Relaxed crystal structures

ZnAl2GeAs4 (I-4), relaxed in r2SCAN+rVV10:
{"group": "I-4", "cell": {"a": 5.646, "c": 11.293}, "sites": [["Al", "2a", 0, 0, 0], ["Al", "2c", 0, 0.5, 0.25], ["Zn", "2b", 0, 0, 0.5], ["Ge", "2d", 0, 0.5, 0.75], ["As", "8g", 0.2474, 0.2512, 0.6236]]}

MgAl2GeAs4 (I-4), relaxed in r2SCAN+rVV10:
{"group": "I-4", "cell": {"a": 5.724, "c": 11.487}, "sites": [["Al", "2a", 0, 0, 0], ["Al", "2c", 0, 0.5, 0.25], ["Mg", "2b", 0, 0, 0.5], ["Ge", "2d", 0, 0.5, 0.75], ["As", "8g", 0.2561, 0.2608, 0.6276]]}

ZnGa2GeAs4 (I-4), relaxed in r2SCAN+rVV10:
{"group": "I-4", "cell": {"a": 5.638, "c": 11.263}, "sites": [["Ga", "2a", 0, 0, 0], ["Ga", "2c", 0, 0.5, 0.25], ["Zn", "2b", 0, 0, 0.5], ["Ge", "2d", 0, 0.5, 0.75], ["As", "8g", 0.2474, 0.2505, 0.6233]]}

BeAl2GeAs4 (I-4), relaxed in r2SCAN+rVV10:
{"group": "I-4", "cell": {"a": 5.545, "c": 11.017}, "sites": [["Al", "2a", 0, 0, 0], ["Al", "2c", 0, 0.5, 0.25], ["Be", "2b", 0, 0, 0.5], ["Ge", "2d", 0, 0.5, 0.75], ["As", "8g", 0.2339, 0.2373, 0.618]]}

BeGa2GeAs4 (I-4), relaxed in r2SCAN+rVV10:
{"group": "I-4", "cell": {"a": 5.526, "c": 11.002}, "sites": [["Ga", "2a", 0, 0, 0], ["Ga", "2c", 0, 0.5, 0.25], ["Be", "2b", 0, 0, 0.5], ["Ge", "2d", 0, 0.5, 0.75], ["As", "8g", 0.2342, 0.2366, 0.6179]]}

Be2GeSiAs4 (I-4), relaxed in r2SCAN+rVV10:
{"group": "I-4", "cell": {"a": 5.352, "c": 10.716}, "sites": [["Be", "2a", 0, 0, 0], ["Be", "2c", 0, 0.5, 0.25], ["Si", "2b", 0, 0, 0.5], ["Ge", "2d", 0, 0.5, 0.75], ["As", "8g", 0.273, 0.2442, 0.6227]]}

Li2BeGeTe4 (I-4), relaxed in r2SCAN+rVV10:
{"group": "I-4", "cell": {"a": 6.295, "c": 11.16}, "sites": [["Li", "2a", 0, 0, 0], ["Li", "2c", 0, 0.5, 0.25], ["Be", "2b", 0, 0, 0.5], ["Ge", "2d", 0, 0.5, 0.75], ["Te", "8g", 0.2201, 0.2426, 0.6166]]}

TiGe2 (Fddd), relaxed in r2SCAN+rVV10:
{"group": "Fddd", "origin": 1, "cell": {"a": 8.582, "b": 5.013, "c": 8.74}, "sites": [["Ti", "8a", 0, 0, 0], ["Ge", "16e", 0.3324, 0, 0]]}

Be2GeSiAs4 (P2221), relaxed in r2SCAN+rVV10:
{"group": "P222_1", "cell": {"a": 5.352, "b": 10.719, "c": 5.352}, "sites": [["Be", "2c", 0, 0.1231, 0.25], ["Be", "2d", 0.5, 0.373, 0.25], ["Ge", "2c", 0, 0.6264, 0.25], ["Si", "2d", 0.5, 0.8764, 0.25], ["As", "2a", 0.7677, 0, 0], ["As", "2b", 0.7215, 0.5, 0], ["As", "4e", 0.2541, 0.2459, 0.0229]]}

Be2GeSiAs4 (Pc), relaxed in r2SCAN+rVV10:
{"group": "Pc", "cell": {"a": 6.24, "b": 6.528, "c": 9.78, "beta": 129.61}, "sites": [["Be", "2a", 0, 0.1629, 0], ["Be", "2a", 0.2502, 0.3337, 0.7506], ["Ge", "2a", 0.7483, 0.3326, 0.2494], ["Si", "2a", 0.5004, 0.1673, 0.5004], ["As", "2a", 0.135, 0.16, 0.5145], ["As", "2a", 0.349, 0.3392, 0.2408], ["As", "2a", 0.6234, 0.1679, 0.9855], ["As", "2a", 0.8967, 0.3207, 0.7591]]}
